Relaxed crystal structures

Mg3VS4 (Pm-3m), relaxed in HSE06+D3:
{"group": "Pm-3m", "cell": {"a": 5.079}, "sites": [["V", "1a", 0, 0, 0], ["Mg", "3c", 0, 0.5, 0.5], ["S", "1b", 0.5, 0.5, 0.5], ["S", "3d", 0.5, 0, 0]]}

AlVS4 (I222), relaxed in r2SCAN+rVV10:
{"group": "I222", "cell": {"a": 10.005, "b": 5.26, "c": 5.571}, "sites": [["V", "2a", 0, 0, 0], ["Al", "2c", 0, 0, 0.5], ["S", "8k", 0.1212, 0.23, 0.235]]}

VReS4 (Pmma), relaxed in r2SCAN+rVV10:
{"group": "Pmma", "cell": {"a": 12.273, "b": 3.127, "c": 10.808}, "sites": [["V", "2e", 0.25, 0, 0.1645], ["V", "2f", 0.25, 0.5, 0.4154], ["Re", "2e", 0.25, 0, 0.6709], ["Re", "2f", 0.25, 0.5, 0.917], ["S", "4i", 0.1287, 0, 0.332], ["S", "4i", 0.1231, 0, 0.8354], ["S", "4j", 0.1269, 0.5, 0.0855], ["S", "4j", 0.1272, 0.5, 0.5796]]}

VReS4 (Pbcm), relaxed in r2SCAN+rVV10:
{"group": "Pbcm", "cell": {"a": 6.243, "b": 5.394, "c": 12.344}, "sites": [["V", "4d", 0.1258, 0.0834, 0.25], ["Re", "4d", 0.6231, 0.0847, 0.25], ["S", "8e", 0.1224, 0.4159, 0.1282], ["S", "8e", 0.6291, 0.4196, 0.1263]]}

VReS4 (Pnma), relaxed in r2SCAN+rVV10:
{"group": "Pbnm", "cell": {"a": 6.249, "b": 5.399, "c": 12.471}, "sites": [["V", "4c", 0.3759, 0.2497, 0.25], ["Re", "4c", 0.8731, 0.2511, 0.25], ["S", "8d", 0.3725, 0.5823, 0.1296], ["S", "8d", 0.879, 0.586, 0.1277]]}

VTcS4 (Pbcm), relaxed in r2SCAN+rVV10:
{"group": "Pbcm", "cell": {"a": 6.253, "b": 5.395, "c": 12.294}, "sites": [["V", "4d", 0.1268, 0.0825, 0.25], ["Tc", "4d", 0.6225, 0.0851, 0.25], ["S", "8e", 0.1223, 0.4156, 0.1283], ["S", "8e", 0.629, 0.42, 0.1265]]}

OsV2S6 (P63/mcm), relaxed in r2SCAN+rVV10:
{"group": "P6_3/mcm", "cell": {"a": 5.409, "c": 12.36}, "sites": [["Os", "2a", 0, 0, 0.25], ["V", "4c", "1/3", "2/3", 0.25], ["S", "12k", 0.337, 0, 0.129]]}
